Relaxed point defects in Y3InN (Pm-3m)

Each is one defect in a periodic cell, named by the atoms that it adds and removes. Nearby atoms may have rearranged, and its site needn't be the most stable one. Unless it was free, the lattice is the bulk crystal's, which may come from another functional.

One interstitial Si atom (In16N16SiY48, net moment 3.3 μB), relaxed in r2SCAN with the lattice free:
81
Lattice="9.6299 9.7296 0 9.6298 0 9.6298 9.6298 0 -9.6298" pbc="T T T"
Y 9.65 2.349 -7.208
N 12.01 2.512 -7.194
Y 14.443 2.666 -7.153
Y 14.443 7.287 -7.196
N 16.858 7.332 -7.212
Y 19.274 7.407 -7.2
Y 16.924 4.923 -7.145
In 4.813 0.011 -4.779
In 9.628 0.017 -4.812
Y 7.232 2.349 -4.79
Y 12.024 2.349 -4.835
In 14.443 4.873 -4.819
In 19.258 4.878 -4.812
Y 16.869 7.407 -4.796
Y 21.646 7.407 -4.829
Y 11.953 4.834 -2.487
Y 16.932 4.834 -2.487
Y 21.591 4.923 -2.479
Y 14.443 7.073 -2.516
Y 12.073 0.015 -2.366
Y 16.812 0.015 -2.366
Y 9.605 2.349 -2.416
N 12.028 2.425 -2.412
N 16.857 2.425 -2.412
N 7.246 2.512 -2.43
Y 14.443 2.481 -2.426
N 12.01 7.246 -2.43
N 16.875 7.246 -2.43
N 21.657 7.332 -2.413
Y 19.241 7.407 -2.424
Y 2.676 0.018 -2.134
Y 6.949 0.018 -2.134
In 0.031 0.011 0.003
In 9.594 0.011 0.003
In 14.443 0.017 0.003
Si 4.813 1.364 0.003
Y 12.014 2.481 0.003
Y 16.871 2.481 0.003
Y 7.287 2.666 0.003
Y 21.598 2.666 0.003
In 14.443 4.77 0.003
In 9.621 4.873 0.003
In 19.264 4.873 0.003
In 24.072 5.029 0.003
Y 11.924 7.073 0.003
Y 16.961 7.073 0.003
Y 7.244 7.287 0.003
Y 21.642 7.287 0.003
In 14.443 8.637 0.003
Y 2.676 0.018 2.139
Y 6.949 0.018 2.139
Y 12.073 0.015 2.372
Y 16.812 0.015 2.372
Y 9.605 2.349 2.421
N 12.028 2.425 2.417
N 16.857 2.425 2.417
N 7.246 2.512 2.436
Y 14.443 2.481 2.431
N 12.01 7.246 2.435
N 16.875 7.246 2.435
N 21.657 7.332 2.418
Y 19.241 7.407 2.429
Y 11.953 4.834 2.492
Y 16.932 4.834 2.492
Y 21.591 4.923 2.485
Y 14.443 7.073 2.521
In 4.813 0.011 4.784
In 9.628 0.017 4.818
Y 7.232 2.349 4.795
Y 12.024 2.349 4.84
In 14.443 4.873 4.824
In 19.258 4.878 4.818
Y 16.869 7.407 4.801
Y 21.646 7.407 4.834
Y 9.65 2.349 7.214
N 12.01 2.512 7.2
Y 14.443 2.666 7.158
Y 16.924 4.923 7.151
Y 14.443 7.287 7.202
N 16.858 7.333 7.217
Y 19.274 7.407 7.206
